Relaxed crystal structures

SrY2NiO5 (Pbcm), relaxed in r2SCAN+U:
{"group": "Pbcm", "cell": {"a": 3.486, "b": 6.669, "c": 21.763}, "sites": [["Sr", "4c", 0.2481, 0.25, 0], ["Y", "8e", 0.256, 0.5352, 0.1367], ["Ni", "4d", 0.2408, 0.2151, 0.25], ["O", "4d", 0.2649, 0.5343, 0.25], ["O", "8e", 0.2427, 0.2208, 0.1598], ["O", "8e", 0.2514, 0.5742, 0.5663]]}

SrY2NiO5 (Immm), relaxed in r2SCAN+U:
{"group": "Immm", "cell": {"a": 3.729, "b": 5.669, "c": 11.287}, "sites": [["Sr", "2c", 0.5, 0.5, 0], ["Y", "4j", 0.5, 0, 0.2021], ["Ni", "2a", 0, 0, 0], ["O", "8l", 0, 0.246, 0.1464], ["O", "2b", 0.5, 0, 0]]}

SrY2NiO5 (Pnma), relaxed in r2SCAN+U:
{"group": "Pnma", "cell": {"a": 12.142, "b": 5.639, "c": 6.966}, "sites": [["Sr", "4c", 0.9135, 0.25, 0.9106], ["Y", "4c", 0.2918, 0.25, 0.1251], ["Y", "4c", 0.0735, 0.25, 0.3984], ["Ni", "4c", 0.6589, 0.25, 0.6973], ["O", "8d", 0.437, -0.0066, 0.1746], ["O", "8d", 0.222, 0.5043, 0.3579], ["O", "4c", 0.0983, 0.25, 0.067]]}

SrY2NiO5 (C2/c), relaxed in r2SCAN+U:
{"group": "C2/c", "cell": {"a": 11.724, "b": 5.716, "c": 7.536, "beta": 108.03}, "sites": [["Sr", "4e", 0, 0.508, 0.25], ["Y", "8f", 0.2035, -0.0004, 0.3591], ["Ni", "4a", 0, 0, 0], ["O", "4e", 0, 0.0704, 0.25], ["O", "8f", 0.1342, 0.2666, 0.0351], ["O", "8f", 0.1573, -0.2226, 0.098]]}

SrY2NiO5 (P21/c), relaxed in r2SCAN+U:
{"group": "P2_1/c", "cell": {"a": 5.619, "b": 6.941, "c": 12.186, "beta": 90.62}, "sites": [["Sr", "4e", 0.2463, 0.0797, 0.0858], ["Y", "4e", 0.2558, 0.6265, 0.209], ["Y", "4e", 0.2559, 0.6004, 0.9266], ["Ni", "4e", 0.2316, 0.1965, 0.8403], ["O", "4e", 0.0008, 0.1756, 0.4401], ["O", "4e", 0.0425, 0.6055, 0.7632], ["O", "4e", 0.2494, 0.57, 0.4], ["O", "4e", 0.4543, 0.1659, 0.7113], ["O", "4e", 0.49, 0.1755, 0.4325]]}

SrY2NiO5 (Cmcm), relaxed in r2SCAN+U:
{"group": "Cmcm", "cell": {"a": 3.338, "b": 10.465, "c": 13.994}, "sites": [["Sr", "4c", 0, 0.5244, 0.25], ["Y", "8f", 0, 0.271, 0.1063], ["Ni", "4a", 0, 0, 0], ["O", "4c", 0, 0.1937, 0.25], ["O", "8f", 0, 0.3616, 0.5475], ["O", "8f", 0, 0.0878, 0.6303]]}

SrY2NiO5 (P4/mbm), relaxed in r2SCAN+U:
{"group": "P4/mbm", "cell": {"a": 6.404, "c": 5.557}, "sites": [["Sr", "2a", 0, 0, 0], ["Y", "4h", 0.1732, 0.6732, 0.5], ["Ni", "2d", 0, 0.5, 0], ["O", "2b", 0, 0, 0.5], ["O", "8k", 0.3604, 0.8604, 0.2417]]}

SrY2NiO5 (P212121), relaxed in r2SCAN+U:
{"group": "P2_12_12_1", "cell": {"a": 12.184, "b": 5.624, "c": 6.947}, "sites": [["Sr", "4a", 0.914, 0.259, 0.6679], ["Y", "4a", 0.2913, 0.2545, 0.8761], ["Y", "4a", 0.0736, 0.2542, 0.1496], ["Ni", "4a", 0.1594, 0.2355, 0.5537], ["O", "4a", 0.0992, 0.2412, 0.8198], ["O", "4a", 0.2646, -0.0348, 0.6381], ["O", "4a", 0.2876, 0.4613, 0.5866], ["O", "4a", 0.0629, 0.0028, 0.4214], ["O", "4a", 0.0645, 0.4917, 0.4282]]}

SrY2NiO5 (Pna21), relaxed in r2SCAN+U:
{"group": "Pna2_1", "cell": {"a": 12.143, "b": 6.992, "c": 5.612}, "sites": [["Sr", "4a", 0.9134, 0.9197, 0.26], ["Y", "4a", 0.2917, 0.1263, 0.2386], ["Y", "4a", 0.0743, 0.4002, 0.2453], ["Ni", "4a", 0.1584, 0.806, 0.2385], ["O", "4a", 0.1011, 0.0711, 0.2807], ["O", "4a", 0.2601, 0.888, -0.0408], ["O", "4a", 0.2904, 0.8414, 0.457], ["O", "4a", 0.0627, 0.6712, 0.0045], ["O", "4a", 0.0639, 0.6781, 0.4916]]}

SrY2NiO5 (Pnma), relaxed in r2SCAN+U:
{"group": "Pnma", "cell": {"a": 7.622, "b": 11.174, "c": 5.705}, "sites": [["Sr", "4c", 0.3017, 0.25, 0.7757], ["Y", "8d", 0.3898, 0.4536, 0.2516], ["Ni", "4c", 0.1165, 0.25, 0.2823], ["O", "4c", 0.3711, 0.25, 0.3345], ["O", "8d", 0.0773, 0.3824, 0.5307], ["O", "8d", 0.1491, 0.4109, 0.0403]]}

CaY2NiO5 (P21/c), relaxed in r2SCAN+U:
{"group": "P2_1/c", "cell": {"a": 5.561, "b": 6.853, "c": 12.062, "beta": 90.82}, "sites": [["Ca", "4e", 0.2296, 0.0832, 0.0774], ["Y", "4e", 0.2602, 0.6287, 0.2107], ["Y", "4e", 0.2601, 0.6015, 0.928], ["Ni", "4e", 0.2193, 0.2, 0.8358], ["O", "4e", -0.0009, 0.1747, 0.4408], ["O", "4e", 0.0749, 0.5847, 0.7552], ["O", "4e", 0.2304, 0.5667, 0.4033], ["O", "4e", 0.4234, 0.185, 0.699], ["O", "4e", 0.4868, 0.1795, 0.4296]]}

CaY2NiO5 (Pnma), relaxed in r2SCAN+U:
{"group": "Pnma", "cell": {"a": 7.642, "b": 11.115, "c": 5.634}, "sites": [["Ca", "4c", 0.2347, 0.25, 0.742], ["Y", "8d", 0.3836, 0.45, 0.2511], ["Ni", "4c", 0.1208, 0.25, 0.2563], ["O", "4c", 0.3725, 0.25, 0.3541], ["O", "8d", 0.0933, 0.3881, 0.5076], ["O", "8d", 0.1513, 0.4031, 0.021]]}

SrY2NiO5 (P212121), relaxed in r2SCAN+U:
{"group": "P2_12_12_1", "cell": {"a": 7.763, "b": 11.432, "c": 5.59}, "sites": [["Y", "4a", 0.2187, 0.2624, 0.5135], ["Y", "4a", 0.3667, 0.436, 0.0259], ["Sr", "4a", 0.3931, 0.0367, -0.0099], ["Ni", "4a", 0.1003, 0.2546, 0.0194], ["O", "4a", 0.3506, 0.241, 0.1484], ["O", "4a", 0.1221, 0.4063, 0.2773], ["O", "4a", 0.0045, 0.1631, 0.303], ["O", "4a", 0.1466, 0.3981, 0.7765], ["O", "4a", 0.1387, 0.1144, 0.791]]}
